Relaxed structures from a DFT study of P2 adsorbed on Ru/Si-terminated CsCl-type RuSi(110)

They can include metastable forms and reference structures, such as a clean host or a free molecule. Learned potentials proposed many of the starting structures, and made any amorphous part.

A slab (P2Ru32Si32), relaxed in rev-vdW-DF2 with the first 32 atoms held:
66
Lattice="10.1525 0 0 -3.3842 9.5719 0 0 0 22.5" pbc="T T F"
Ru 0.846 1.196 6
Si 3.384 1.196 6
Ru 5.922 1.196 6
Si 8.46 1.196 6
Si 0 3.59 6
Ru 2.538 3.59 6
Si 5.076 3.59 6
Ru 7.614 3.59 6
Ru -0.846 5.982 6
Si 1.692 5.982 6
Ru 4.23 5.982 6
Si 6.768 5.982 6
Si -1.692 8.375 6
Ru 0.846 8.375 6
Si 3.384 8.375 6
Ru 5.922 8.375 6
Si 0 0 8.072
Ru 2.538 0 8.072
Si 5.076 0 8.072
Ru 7.614 0 8.072
Ru -0.846 2.393 8.072
Si 1.692 2.393 8.072
Ru 4.23 2.393 8.072
Si 6.768 2.393 8.072
Si -1.692 4.786 8.072
Ru 0.846 4.786 8.072
Si 3.384 4.786 8.072
Ru 5.922 4.786 8.072
Ru -2.538 7.179 8.072
Si 0 7.179 8.072
Ru 2.538 7.179 8.072
Si 5.076 7.179 8.072
Ru 0.84 1.208 10.112
Ru 5.918 1.191 10.117
Ru 2.544 3.578 10.112
Ru 7.618 3.595 10.117
Ru -0.848 5.98 10.089
Ru 4.243 5.981 10.112
Ru 0.848 8.378 10.089
Ru 5.909 8.377 10.112
Si 3.369 1.183 10.172
Si 8.499 1.169 10.191
Si 0.015 3.603 10.172
Si 5.038 3.617 10.191
Si 1.686 5.986 10.176
Si 6.776 6.002 10.172
Si -1.686 8.371 10.176
Si 3.377 8.356 10.172
Si 6.768 2.393 12.023
Ru 0.829 4.79 12.127
Ru -2.529 7.164 12.127
Ru 2.528 7.194 12.127
Ru -0.828 9.568 12.127
Ru 7.655 -0.001 12.2
Ru -0.832 2.355 12.2
Ru 4.216 2.431 12.2
Si 3.331 4.824 12.248
Ru 5.882 4.787 12.199
Si -3.331 9.535 12.248
Si 5.086 0.013 12.263
Si 1.692 2.393 12.338
Si 8.452 4.774 12.263
Si 0 7.179 12.285
Si 5.076 7.179 12.338
P 7.768 1.686 13.968
P 5.769 3.1 13.968

A slab (P2Ru32Si32), relaxed in rev-vdW-DF2 with the first 32 atoms held:
66
Lattice="10.1525 0 0 -3.3842 9.5719 0 0 0 22.5" pbc="T T F"
Ru 0.846 1.196 6
Si 3.384 1.196 6
Ru 5.922 1.196 6
Si 8.46 1.196 6
Si 0 3.59 6
Ru 2.538 3.59 6
Si 5.076 3.59 6
Ru 7.614 3.59 6
Ru -0.846 5.982 6
Si 1.692 5.982 6
Ru 4.23 5.982 6
Si 6.768 5.982 6
Si -1.692 8.375 6
Ru 0.846 8.375 6
Si 3.384 8.375 6
Ru 5.922 8.375 6
Si 0 0 8.072
Ru 2.538 0 8.072
Si 5.076 0 8.072
Ru 7.614 0 8.072
Ru -0.846 2.393 8.072
Si 1.692 2.393 8.072
Ru 4.23 2.393 8.072
Si 6.768 2.393 8.072
Si -1.692 4.786 8.072
Ru 0.846 4.786 8.072
Si 3.384 4.786 8.072
Ru 5.922 4.786 8.072
Ru -2.538 7.179 8.072
Si 0 7.179 8.072
Ru 2.538 7.179 8.072
Si 5.076 7.179 8.072
Ru 0.849 1.197 10.088
Ru 5.946 1.183 10.13
Si 8.482 1.221 10.149
Ru 2.534 3.58 10.075
Ru 7.583 3.604 10.12
Ru -0.843 5.969 10.083
Ru 4.197 6.001 10.136
Ru 0.878 8.341 10.133
Ru 5.918 8.388 10.095
Si 3.383 1.197 10.175
Si -0.007 3.585 10.17
Si 5.08 3.587 10.193
Si 1.664 5.957 10.15
Si 6.783 5.979 10.181
Si -1.679 8.384 10.166
Si 3.386 8.376 10.215
Ru 2.53 0 12.122
Ru 4.21 2.406 12.126
Ru 9.288 2.39 12.11
Ru 0.845 4.768 12.113
Ru -2.478 7.2 12.104
Si 5.018 0.029 12.229
Si 3.323 4.726 12.16
Ru 5.887 4.838 12.169
Si 5.228 7.253 12.214
Ru 4.233 9.533 12.208
Si 0.016 0.019 12.301
Si 1.671 2.357 12.293
Si 6.76 2.424 12.304
Si 8.435 4.793 12.269
Si 0.032 7.173 12.319
Ru 2.544 7.215 12.263
P 4.212 6.092 14.037
P 3.686 8.268 14.121

A slab (P2Ru32Si32), relaxed in rev-vdW-DF2 with the first 32 atoms held:
66
Lattice="10.1525 0 0 -3.3842 9.5719 0 0 0 22.5" pbc="T T F"
Ru 0.846 1.196 6
Si 3.384 1.196 6
Ru 5.922 1.196 6
Si 8.46 1.196 6
Si 0 3.59 6
Ru 2.538 3.59 6
Si 5.076 3.59 6
Ru 7.614 3.59 6
Ru -0.846 5.982 6
Si 1.692 5.982 6
Ru 4.23 5.982 6
Si 6.768 5.982 6
Si -1.692 8.375 6
Ru 0.846 8.375 6
Si 3.384 8.375 6
Ru 5.922 8.375 6
Si 0 0 8.072
Ru 2.538 0 8.072
Si 5.076 0 8.072
Ru 7.614 0 8.072
Ru -0.846 2.393 8.072
Si 1.692 2.393 8.072
Ru 4.23 2.393 8.072
Si 6.768 2.393 8.072
Si -1.692 4.786 8.072
Ru 0.846 4.786 8.072
Si 3.384 4.786 8.072
Ru 5.922 4.786 8.072
Ru -2.538 7.179 8.072
Si 0 7.179 8.072
Ru 2.538 7.179 8.072
Si 5.076 7.179 8.072
Ru 0.816 1.217 10.143
Ru 5.939 1.187 10.08
Ru 2.532 3.597 10.119
Ru 7.621 3.581 10.12
Ru -0.817 5.962 10.143
Ru 4.214 5.992 10.08
Ru 0.848 8.361 10.084
Ru 5.92 8.389 10.084
Si 3.419 1.167 10.169
Si 8.452 1.197 10.197
Si 0 3.589 10.225
Si 5.076 3.59 10.154
Si 1.7 5.982 10.196
Si 6.733 6.012 10.169
Si -1.692 8.375 10.168
Si 3.384 8.375 10.169
Si 1.877 2.31 12.144
Ru 4.311 2.389 12.106
Ru 5.842 4.79 12.106
Si 8.276 4.87 12.143
Ru -2.549 7.222 12.117
Ru 2.534 7.196 12.129
Ru -0.836 9.529 12.117
Ru 4.233 9.554 12.129
Si -0.007 0.039 12.283
Si 5.074 0.007 12.268
Si 6.788 2.381 12.297
Ru -0.873 2.486 12.257
Ru 0.873 4.694 12.256
Si 3.364 4.798 12.297
Si 0.006 7.141 12.284
Si 5.078 7.172 12.269
P 0.684 2.782 14.13
P -0.684 4.402 14.129
